Relaxed structures from a DFT study of a regular O atom near the interface of amorphous HfO2 on amorphous InGaZnO4

They can include metastable forms and reference structures, such as a clean host or a free molecule. Learned potentials proposed many of the starting structures, and made any amorphous part.

A reaction's end (Ga20HHf40In20O160Zn20, charge +1), relaxed in r2SCAN:
261
Lattice="11 0 0 0 11 0 0 0 26.3517" pbc="T T T"
O 7.885 1.047 0.089
O 6.059 8.398 0.114
In 1.719 9.269 0.189
O 4.403 5.708 0.434
O 5.125 0.095 0.499
Ga 0.898 4.295 0.684
O 3.441 8.28 0.705
In 9.57 2.147 0.89
O 10.424 5.613 0.942
Zn 5.276 2.029 0.989
O 0.216 7.985 1.118
In 1.938 1.06 1.633
Zn 7.001 7.563 1.638
O 7.634 9.768 1.554
O 7.194 5.441 1.72
O 0.721 2.776 1.927
In 4.78 9.594 1.86
In 9.714 9.587 1.853
O 0.787 10.315 1.889
O 1.875 5.285 1.953
Zn 7.287 0.595 2.08
O 3.657 2.153 2.173
In 3.671 6.56 2.203
Ga 8.994 5.495 2.28
O 8.821 7.472 2.339
O 6.595 2.393 2.425
Ga 0.618 6.651 2.378
O 9.226 3.622 2.637
O 9.308 0.787 2.657
O 5.354 7.779 2.796
Zn 2.973 3.76 2.921
Zn 6.211 4.214 2.929
O 3.078 10.532 2.938
O 1.975 7.668 3.098
O 5.815 10.845 3.404
O 4.517 4.888 3.479
Ga 1.553 9.386 3.504
O 10.46 5.88 3.645
Zn 4.282 1.015 3.714
In 0.128 3.778 3.776
H 1.942 0.514 3.866
Zn 8.15 2.465 3.898
O 10.473 9.295 3.928
O 1.228 1.054 4.259
O 7.678 6.005 4.536
In 9.166 7.596 4.519
In 10.191 0.37 4.62
O 2.001 4.036 4.582
In 5.811 7.228 4.769
Ga 6.83 10.397 4.848
O 3.688 6.879 4.944
O 6.764 3.305 5.045
O 7.341 8.683 4.959
O 8.165 0.701 5.221
O 10.158 2.646 5.206
O 3.748 1.735 5.419
O 2.053 9.505 5.351
In 3.636 4.874 5.562
Ga 7.263 4.844 5.905
Zn 5.423 2.207 6.092
Ga 3 8.089 6.099
In 2.043 0.686 6.233
O 5.979 0.11 6.335
O 5.639 5.645 6.319
O 9.918 7.548 6.478
O 10.986 10.777 6.502
O 4.769 8.506 6.696
Zn 0.381 8.828 6.804
Ga 10.599 3.098 6.951
Ga 7.721 0.993 7.096
O 0.071 4.806 7.422
O 8.342 4.909 7.399
O 1.825 7.489 7.364
Ga 4.895 10.158 7.492
O 0.97 1.973 7.646
O 3.27 4.534 7.578
Ga 9.752 6.13 7.598
O 6.456 2.271 7.715
Zn 5.54 6.992 7.739
O 3.14 10.689 7.733
O 9.176 2.184 7.771
O 8.463 10.596 8.045
Zn 1.738 5.663 8.092
In 10.38 0.421 8.464
O 7.193 7.288 8.681
O 0.579 9.564 8.843
In 7.785 3.49 8.939
O 5.762 10.441 9.055
Zn 1.983 2.329 9.211
Ga 4.185 4.553 9.27
O 4.5 6.461 9.263
O 10.256 6.707 9.332
In 7.562 9.206 9.267
Ga 2.361 10.002 9.302
Zn 5.484 1.419 9.456
O 3.909 2.694 9.55
O 6.084 4.49 10.01
O 3.648 8.919 10.01
O 2.385 5.417 10.108
Ga 10.883 8.364 10.091
O 2.127 0.495 10.291
O 7.165 1.975 10.286
O 10.079 0.954 10.426
O 9.035 3.985 10.572
In 6.325 6.606 10.558
Ga 3.152 7.155 10.555
O 9.261 9.063 10.612
Ga 9.629 5.712 10.781
O 1.313 2.784 10.98
O 1.394 7.935 11.069
O 6.481 8.781 11.09
Ga 4.921 9.855 11.12
O 5.042 0.685 11.31
In 8.296 0.658 11.374
Zn 0.634 0.617 11.582
In 3.375 1.853 11.589
O 8.177 6.449 11.615
Zn 6.744 3.336 11.716
Ga 1.698 4.442 11.656
O 10.994 5.243 11.911
O 4.54 6.755 11.883
O 3.488 3.934 12.135
In 9.87 3.233 12.434
In 8.568 8.453 12.563
O 0.26 9.947 12.558
O 4.226 9.421 12.79
O 7.926 2.175 12.889
Ga 4.46 5.236 12.89
Ga 1.048 8.329 12.967
O 8.03 10.502 13.027
O 6.181 4.533 13.143
O 10.763 1.555 13.204
O 2.625 1.008 13.325
O 2.005 6.69 13.432
O 10.378 7.494 13.367
Zn 5.51 8.253 13.49
O 1.161 3.921 13.591
Zn 7.757 5.787 13.715
O 7.206 7.615 13.846
O 9.38 4.599 13.979
Zn 10.277 10.711 13.966
Hf 0.207 5.73 14.13
Zn 3.272 10.322 14.159
Hf 1.419 2.127 14.466
Hf 7.413 0.964 14.62
O 4.249 5.513 14.718
O 1.841 8.854 14.732
O 5.646 2.253 15.052
Hf 2.98 7.131 15.26
O 4.701 8.211 15.32
Hf 5.663 4.23 15.394
O 8.961 10.873 15.383
O 0.664 0.31 15.515
O 8.423 2.35 15.717
O 7.336 5.197 15.678
O 6.083 10.826 15.72
O 2.872 2.617 15.841
O 1.633 5.66 15.818
O 0.083 2.787 15.929
O 10.182 6.013 15.913
O 3.343 10.728 16.061
Hf 9.181 4.259 16.19
Hf 4.519 1.259 16.511
Hf 9.993 1.149 16.568
Hf 1.3 9.729 16.709
Hf 5.835 9.035 16.766
O 7.512 8.046 16.919
O 2.397 7.847 17.13
O 10.8 8.254 17.127
O 5.372 4.263 17.328
Hf 0.594 6.405 17.44
Hf 1.757 3.341 17.478
O 10.88 4.333 17.645
O 10.469 10.596 17.824
O 5.084 7.394 17.902
O 5.845 1.455 18.027
O 8.301 4.608 17.962
Hf 6.739 6.099 18.135
Hf 9.036 8.744 18.129
O 9.326 1.984 18.293
O 3.464 2.265 18.257
O 2.244 10.245 18.349
O 2.111 5.133 18.545
O 5.096 9.906 18.521
O 7.956 10.395 18.56
O 1.023 1.964 18.658
Hf 3.541 8.481 18.995
Hf 5.21 3.2 19.136
O 8.111 7.171 19.185
Hf 9.812 3.792 19.295
O 10.585 6.109 19.318
Hf 9.65 0.426 19.629
Hf 6.303 0.233 19.737
Hf 2.556 0.826 19.665
O 5.837 5.276 19.69
O 1.663 7.753 19.679
O 9.976 8.885 19.978
O 6.834 2.48 20.15
O 4.553 1.253 20.363
Hf 1.387 5.75 20.365
O 0.488 0.159 20.605
O 8.636 4.782 20.561
O 2.981 9.903 20.61
O 0.431 4.013 20.702
O 4.263 7.578 20.651
O 9.657 2.211 20.755
O 4.162 3.811 20.782
O 8.103 0.159 20.924
Hf 9.26 6.708 20.899
Hf 0.798 9.105 21.025
O 2.269 1.969 21.373
O 5.981 9.903 21.436
Hf 4.685 5.697 21.572
Hf 7.533 3.507 21.715
O 0.17 7.007 21.748
Hf 0.371 2.224 21.823
O 7.88 7.823 21.845
O 2.557 5.907 21.982
Hf 4.18 9.191 22.232
Hf 4.125 2.31 22.297
O 6.523 5.178 22.279
Hf 7.887 9.768 22.387
O 2.078 8.665 22.601
O 10.055 9.532 22.573
O 4.047 0.193 22.817
O 6.161 2.387 22.876
O 8.971 5.68 22.876
O 5.1 7.366 23.086
O 4.161 4.265 23.208
O 8.7 2.899 23.26
O 0.577 0.805 23.417
Hf 1.536 6.935 23.438
O 0.399 3.393 23.478
Hf 7.249 6.713 23.543
O 8.511 0.117 24.021
O 7.273 8.745 24.127
O 3.243 2.079 24.261
Hf 9.677 4.421 24.328
Hf 10.389 10.413 24.351
O 3.96 9.24 24.505
O 6.128 0.286 24.602
Hf 7.304 1.993 24.585
O 0.102 6.005 24.62
O 2.959 6.331 24.712
Hf 4.133 0.216 24.83
Hf 1.186 2.084 24.916
O 5.897 5.82 24.879
O 0.592 8.61 24.863
Hf 4.031 4.339 25.168
O 8.486 6.325 25.293
Hf 4.596 7.409 25.315
O 8.238 3.6 25.619
O 5.575 3.038 25.712
Hf 7.278 10 25.798
O 10.83 0.82 25.923
O 10.745 3.363 25.888
Hf 10.151 7.267 25.862
O 9.31 9.257 25.921
O 2.372 0.304 26.035
O 2.292 3.627 25.998
Zn 6.911 4.888 26.246

A reaction's end (Ga20HHf40In20O160Zn20, charge +1), relaxed in HSE06:
261
Lattice="11 0 0 0 11 0 0 0 26.3517" pbc="T T T"
O 7.871 1.147 0.117
O 6.056 8.422 0.112
In 1.718 9.338 0.202
O 5.154 0.103 0.49
O 4.338 5.769 0.45
Ga 0.846 4.316 0.685
O 3.427 8.322 0.704
Zn 5.185 2.032 0.919
In 9.63 2.083 0.933
O 10.39 5.616 0.916
O 0.17 7.999 1.113
O 7.606 9.82 1.537
Zn 6.973 7.445 1.562
O 7.188 5.383 1.677
In 4.944 9.546 1.79
In 9.676 9.555 1.845
O 0.801 10.274 1.879
In 1.876 1.03 2.009
O 0.687 2.807 1.966
O 1.828 5.324 1.954
Zn 7.299 0.652 2.085
O 3.595 2.155 2.162
Ga 8.982 5.478 2.239
In 3.603 6.632 2.219
O 8.766 7.449 2.327
Ga 0.584 6.699 2.385
O 6.343 2.33 2.568
O 9.16 3.606 2.65
O 9.291 0.775 2.655
O 5.367 7.726 2.777
Zn 2.932 3.816 2.855
O 3.209 10.241 2.931
Zn 6.234 4.251 2.954
O 1.9 7.72 3.133
O 5.786 10.819 3.441
O 4.497 4.859 3.472
Zn 4.782 1.535 3.631
O 10.422 5.876 3.615
Ga 1.435 9.466 3.584
In 0.1 3.829 3.777
H 3.647 10.431 3.766
O 10.39 9.26 3.91
O 1.221 0.649 4.099
Zn 8.241 2.498 4.054
O 7.648 5.972 4.529
In 9.117 7.571 4.512
In 10.205 0.351 4.611
O 1.981 3.994 4.561
In 5.798 7.201 4.752
O 3.687 6.844 4.915
Ga 6.83 10.379 4.859
O 7.31 8.655 4.963
O 6.776 3.289 5.097
O 8.181 0.672 5.232
O 10.155 2.652 5.18
O 3.834 1.771 5.321
O 2.091 9.448 5.378
In 3.622 4.84 5.525
Ga 7.25 4.846 5.935
In 2.08 0.641 6.034
Ga 3.004 8.025 6.098
Zn 5.404 2.188 6.225
O 5.631 5.65 6.309
O 6.006 0.087 6.359
O 9.919 7.485 6.447
O 10.982 10.722 6.481
O 4.755 8.484 6.691
Zn 0.382 8.777 6.793
Ga 10.639 3.043 6.938
Ga 7.745 0.951 7.111
O 1.822 7.421 7.341
O 0.078 4.757 7.409
O 8.336 4.891 7.42
O 1.031 1.922 7.539
O 3.306 4.507 7.543
Ga 4.891 10.135 7.484
Ga 9.771 6.085 7.59
Zn 5.542 6.987 7.74
O 3.148 10.722 7.663
O 6.505 2.232 7.759
O 9.21 2.152 7.763
Zn 1.754 5.605 8.081
O 8.475 10.564 8.064
In 10.409 0.365 8.42
O 7.177 7.294 8.696
O 0.602 9.512 8.821
In 7.824 3.455 8.961
O 5.759 10.41 9.046
Zn 2.03 2.262 9.134
Ga 2.379 10.003 9.229
Ga 4.206 4.535 9.253
O 4.505 6.433 9.258
O 10.255 6.664 9.325
In 7.564 9.194 9.289
Zn 5.515 1.386 9.488
O 3.94 2.685 9.527
O 6.111 4.479 10.001
O 3.631 8.907 9.984
O 2.392 5.398 10.084
Ga 10.903 8.323 10.074
O 2.141 0.475 10.24
O 7.192 1.955 10.315
O 10.11 0.888 10.374
Ga 3.153 7.136 10.539
O 9.039 3.958 10.61
In 6.325 6.595 10.554
O 9.28 9.008 10.603
Ga 9.626 5.692 10.787
O 1.361 2.759 10.917
O 1.397 7.896 11.069
O 6.472 8.771 11.088
Ga 4.904 9.834 11.107
O 5.008 0.664 11.299
In 8.37 0.687 11.392
Zn 0.656 0.606 11.55
In 3.365 1.855 11.556
Ga 1.694 4.412 11.613
O 8.172 6.431 11.607
Zn 6.768 3.349 11.722
O 0.004 5.225 11.902
O 4.536 6.73 11.861
O 3.474 3.926 12.136
In 9.871 3.257 12.493
In 8.588 8.444 12.547
O 0.295 9.949 12.56
O 4.225 9.409 12.784
O 7.944 2.178 12.907
Ga 4.448 5.228 12.889
Ga 1.052 8.323 12.959
O 8.099 10.506 13.013
O 10.775 1.561 13.173
O 6.17 4.532 13.152
O 2.628 1.022 13.301
O 2.008 6.701 13.45
O 10.388 7.487 13.353
Zn 5.526 8.274 13.501
O 1.145 3.909 13.582
Zn 7.746 5.801 13.721
O 7.226 7.637 13.828
O 9.385 4.624 13.992
Zn 10.285 10.723 13.952
Hf 0.228 5.732 14.129
Zn 3.261 10.331 14.139
Hf 1.429 2.119 14.463
Hf 7.43 0.978 14.636
O 4.252 5.522 14.714
O 1.845 8.858 14.741
O 5.66 2.267 15.085
Hf 2.987 7.147 15.267
O 4.717 8.212 15.33
Hf 5.662 4.244 15.406
O 8.972 10.896 15.388
O 0.667 0.318 15.51
O 8.444 2.365 15.72
O 7.34 5.197 15.674
O 6.093 10.838 15.725
O 2.877 2.618 15.839
O 1.645 5.672 15.823
O 0.104 2.794 15.933
O 10.203 6.016 15.913
O 3.346 10.744 16.047
Hf 9.181 4.28 16.199
Hf 4.524 1.262 16.524
Hf 10.008 1.164 16.574
Hf 1.313 9.737 16.71
Hf 5.844 9.043 16.778
O 7.518 8.052 16.937
O 2.405 7.861 17.136
O 10.809 8.262 17.137
O 5.386 4.298 17.344
Hf 0.596 6.41 17.44
Hf 1.759 3.349 17.473
O 10.879 4.339 17.653
O 10.477 10.604 17.818
O 5.096 7.416 17.919
O 5.846 1.477 18.044
O 8.307 4.628 17.969
Hf 9.044 8.757 18.136
Hf 6.74 6.11 18.164
O 9.333 1.984 18.294
O 3.47 2.284 18.255
O 2.258 10.261 18.349
O 5.098 9.928 18.516
O 2.098 5.144 18.55
O 7.959 10.402 18.566
O 1.036 1.974 18.651
Hf 3.546 8.503 19.007
Hf 5.207 3.217 19.15
O 8.118 7.192 19.206
Hf 9.823 3.782 19.305
O 10.587 6.13 19.325
Hf 9.664 0.419 19.636
Hf 6.305 0.255 19.74
Hf 2.554 0.844 19.673
O 5.841 5.289 19.713
O 1.669 7.769 19.686
O 9.98 8.94 19.979
O 6.829 2.516 20.171
O 4.551 1.279 20.371
Hf 1.372 5.762 20.365
O 0.514 0.167 20.611
O 8.649 4.787 20.563
O 2.986 9.92 20.613
O 9.714 2.192 20.731
O 0.422 4.029 20.729
O 4.257 7.599 20.662
O 4.167 3.832 20.798
O 8.098 0.179 20.921
Hf 9.248 6.711 20.909
Hf 0.808 9.12 21.015
O 2.269 1.988 21.385
O 5.976 9.927 21.436
Hf 4.66 5.725 21.592
Hf 7.498 3.574 21.726
O 0.155 7.034 21.747
Hf 0.378 2.228 21.86
O 7.893 7.842 21.874
O 2.535 5.934 21.984
Hf 4.176 9.224 22.243
Hf 4.115 2.332 22.316
O 6.494 5.234 22.3
Hf 7.883 9.79 22.386
O 2.067 8.69 22.601
O 10.03 9.569 22.584
O 4.043 0.223 22.844
O 6.157 2.445 22.897
O 8.932 5.674 22.889
O 5.072 7.411 23.1
O 8.732 2.881 23.181
O 4.129 4.286 23.216
Hf 1.516 6.965 23.43
O 0.592 0.814 23.463
O 0.409 3.382 23.521
Hf 7.222 6.756 23.572
O 8.49 0.148 24.051
O 7.23 8.809 24.121
O 3.236 2.1 24.293
Hf 9.7 4.404 24.28
Hf 10.384 10.422 24.364
Hf 7.339 2.01 24.541
O 3.927 9.275 24.521
O 6.104 0.357 24.619
O 0.076 6.027 24.599
O 2.933 6.358 24.703
Hf 4.104 0.242 24.865
O 5.848 5.874 24.895
O 0.589 8.647 24.883
Hf 1.201 2.053 25.003
Hf 3.971 4.398 25.171
O 8.439 6.451 25.298
Hf 4.548 7.445 25.33
O 8.188 3.678 25.468
O 5.533 3.139 25.761
Hf 10.134 7.29 25.846
Hf 7.269 10.058 25.786
O 10.809 0.783 25.94
O 10.694 3.331 25.92
O 9.291 9.288 25.924
O 2.233 3.693 25.987
O 2.381 0.385 26.147
Zn 6.828 4.834 26.206

A reaction's end (Ga20HHf40In20O160Zn20, charge +1), relaxed in HSE06:
261
Lattice="11 0 0 0 11 0 0 0 26.3517" pbc="T T T"
O 7.855 1.063 0.063
O 6.038 8.435 0.115
In 1.722 9.345 0.182
O 4.38 5.746 0.425
O 5.172 0.108 0.467
Ga 0.898 4.369 0.718
O 3.409 8.293 0.676
In 9.507 2.186 0.846
O 10.423 5.659 0.912
Zn 5.246 2.045 0.957
O 0.202 8.022 1.114
O 7.65 9.789 1.526
Zn 6.981 7.537 1.598
O 7.205 5.461 1.666
In 4.821 9.583 1.791
In 9.689 9.565 1.83
O 0.712 10.371 1.775
In 1.912 1.077 1.851
O 0.841 2.896 2.015
O 1.863 5.424 1.979
Zn 7.258 0.603 2.06
O 3.668 2.182 2.173
Ga 9.011 5.535 2.225
In 3.635 6.632 2.177
O 8.79 7.478 2.341
O 6.594 2.437 2.36
Ga 0.635 6.793 2.448
O 9.258 3.689 2.604
O 9.231 0.926 2.68
Zn 6.168 4.244 2.811
O 5.338 7.771 2.782
O 3.186 10.463 2.816
Zn 2.935 3.803 2.877
O 1.923 7.877 3.172
Ga 1.46 9.661 3.442
O 5.847 10.847 3.404
O 4.511 4.905 3.452
O 10.469 5.942 3.643
Zn 4.276 1.005 3.656
Zn 8.157 2.472 3.781
In 0.104 3.862 3.792
O 10.393 9.309 3.902
O 1.213 0.558 4.112
O 7.682 5.948 4.528
In 9.131 7.588 4.515
In 10.191 0.388 4.619
O 1.997 4.007 4.582
H 3.335 9.741 4.597
In 5.816 7.119 4.712
Ga 6.839 10.344 4.845
O 7.287 8.611 4.948
O 3.7 6.825 4.955
O 6.838 3.198 5.057
O 10.232 2.628 5.194
O 2.623 9.569 5.238
O 8.204 0.576 5.281
O 3.77 1.744 5.373
In 3.64 4.814 5.538
Ga 7.273 4.762 5.877
In 2.059 0.703 6.091
Zn 5.479 2.113 6.063
Ga 3.071 7.983 6.172
O 5.96 0.042 6.321
O 5.652 5.567 6.291
O 9.825 7.483 6.499
O 0.105 10.641 6.487
O 4.788 8.423 6.791
Ga 10.609 3.066 6.948
Zn 0.234 8.733 6.957
Ga 7.745 0.915 7.11
O 1.754 7.485 7.284
O 0.031 4.782 7.438
O 8.307 4.839 7.408
Ga 4.875 10.115 7.497
O 0.988 1.928 7.579
O 3.262 4.569 7.558
Ga 9.681 6.079 7.638
O 6.485 2.184 7.723
Zn 5.619 6.896 7.739
O 3.12 10.682 7.689
O 9.205 2.125 7.764
Zn 1.701 5.632 8.085
O 8.502 10.529 8.061
In 10.418 0.374 8.427
O 7.238 7.239 8.714
In 7.789 3.422 8.948
O 0.566 9.504 8.885
O 5.774 10.4 9.038
Zn 2.006 2.278 9.157
Ga 4.18 4.544 9.257
O 4.519 6.434 9.265
In 7.559 9.168 9.284
Ga 2.357 9.999 9.26
O 10.241 6.672 9.352
Zn 5.493 1.385 9.453
O 3.915 2.693 9.517
O 6.096 4.463 10.001
O 3.616 8.903 9.997
O 2.372 5.423 10.085
Ga 10.876 8.326 10.153
O 2.111 0.481 10.251
O 7.168 1.936 10.309
O 10.089 0.887 10.384
O 9.014 3.95 10.599
In 6.322 6.576 10.57
Ga 3.155 7.138 10.56
O 9.246 9.009 10.639
Ga 9.603 5.68 10.797
O 1.34 2.771 10.929
O 1.394 7.898 11.099
O 6.454 8.751 11.075
Ga 4.902 9.83 11.105
O 4.982 0.661 11.267
In 8.344 0.668 11.39
Zn 0.633 0.605 11.563
In 3.352 1.856 11.555
Ga 1.683 4.422 11.622
O 8.16 6.42 11.634
Zn 6.755 3.339 11.714
O 10.985 5.216 11.909
O 4.529 6.728 11.877
O 3.471 3.933 12.115
In 9.853 3.245 12.483
In 8.573 8.444 12.58
O 0.265 9.938 12.559
O 4.227 9.417 12.785
O 7.934 2.172 12.9
Ga 4.44 5.22 12.896
Ga 1.046 8.324 12.984
O 8.049 10.502 13.02
O 10.77 1.563 13.18
O 6.161 4.522 13.151
O 2.62 1.022 13.3
O 10.379 7.482 13.362
O 2 6.692 13.459
Zn 5.513 8.267 13.505
O 1.157 3.913 13.582
Zn 7.74 5.789 13.721
O 7.21 7.626 13.844
O 9.383 4.609 13.993
Zn 10.293 10.726 13.968
Hf 0.22 5.723 14.134
Zn 3.262 10.333 14.141
Hf 1.426 2.124 14.465
Hf 7.421 0.97 14.636
O 4.245 5.514 14.719
O 1.841 8.858 14.738
O 5.653 2.261 15.081
Hf 2.98 7.138 15.272
O 4.705 8.21 15.331
Hf 5.66 4.238 15.407
O 8.969 10.893 15.385
O 0.662 0.318 15.509
O 8.436 2.36 15.724
O 7.338 5.19 15.669
O 6.085 10.833 15.723
O 2.873 2.62 15.838
O 1.638 5.663 15.829
O 0.097 2.795 15.931
O 10.194 6.014 15.912
O 3.338 10.744 16.046
Hf 9.177 4.274 16.2
Hf 4.518 1.261 16.524
Hf 10.002 1.164 16.577
Hf 1.307 9.738 16.714
Hf 5.837 9.039 16.778
O 7.512 8.05 16.939
O 2.395 7.861 17.134
O 10.802 8.263 17.132
O 5.383 4.297 17.341
Hf 0.588 6.411 17.441
Hf 1.757 3.355 17.473
O 10.874 4.339 17.653
O 10.477 10.607 17.817
O 5.09 7.416 17.918
O 5.843 1.476 18.036
O 8.303 4.628 17.968
Hf 9.04 8.76 18.137
Hf 6.743 6.115 18.163
O 9.335 1.985 18.302
O 3.467 2.286 18.25
O 2.254 10.264 18.347
O 2.096 5.149 18.546
O 5.096 9.93 18.512
O 1.032 1.98 18.649
O 7.959 10.407 18.56
Hf 3.541 8.506 19.009
Hf 5.208 3.217 19.144
O 8.123 7.193 19.204
Hf 9.82 3.784 19.306
O 10.586 6.133 19.323
Hf 9.663 0.419 19.64
Hf 6.304 0.259 19.737
Hf 2.553 0.848 19.67
O 5.841 5.294 19.709
O 1.668 7.773 19.685
O 9.983 8.958 19.971
O 6.83 2.509 20.16
O 4.549 1.281 20.363
Hf 1.376 5.768 20.364
O 0.514 0.18 20.609
O 8.643 4.785 20.56
O 2.986 9.926 20.609
O 0.421 4.033 20.718
O 4.259 7.605 20.661
O 9.693 2.201 20.756
O 4.166 3.838 20.786
O 8.097 0.177 20.916
Hf 9.258 6.705 20.911
Hf 0.803 9.128 21.023
O 2.269 2.003 21.371
O 5.978 9.932 21.437
Hf 4.67 5.727 21.584
Hf 7.503 3.56 21.723
O 0.165 7.039 21.742
Hf 0.38 2.236 21.852
O 7.901 7.843 21.858
O 2.544 5.932 21.976
Hf 4.178 9.229 22.238
Hf 4.115 2.34 22.304
O 6.51 5.229 22.286
Hf 7.887 9.793 22.383
O 2.077 8.692 22.597
O 10.05 9.576 22.571
O 4.025 0.23 22.832
O 6.147 2.428 22.872
O 8.961 5.684 22.876
O 5.084 7.408 23.094
O 4.149 4.297 23.202
O 8.674 2.94 23.252
O 0.602 0.832 23.448
Hf 1.536 6.965 23.428
O 0.377 3.4 23.514
Hf 7.25 6.746 23.55
O 8.493 0.139 24.012
O 7.254 8.777 24.118
O 3.245 2.127 24.282
Hf 9.692 4.435 24.331
Hf 10.382 10.446 24.354
O 3.939 9.28 24.515
O 6.107 0.321 24.569
Hf 7.29 2.01 24.564
O 0.101 6.038 24.596
O 2.958 6.354 24.693
Hf 4.112 0.255 24.846
O 5.893 5.864 24.879
O 0.6 8.656 24.874
Hf 1.189 2.101 24.983
Hf 4.008 4.378 25.161
O 8.495 6.353 25.278
Hf 4.578 7.438 25.303
O 8.262 3.591 25.624
O 5.575 3.094 25.707
Hf 10.163 7.295 25.849
Hf 7.265 10.041 25.775
O 10.767 0.863 25.899
O 10.755 3.391 25.944
O 9.298 9.271 25.895
O 2.272 3.707 26.002
O 2.367 0.4 26.104
Zn 6.904 4.871 26.202
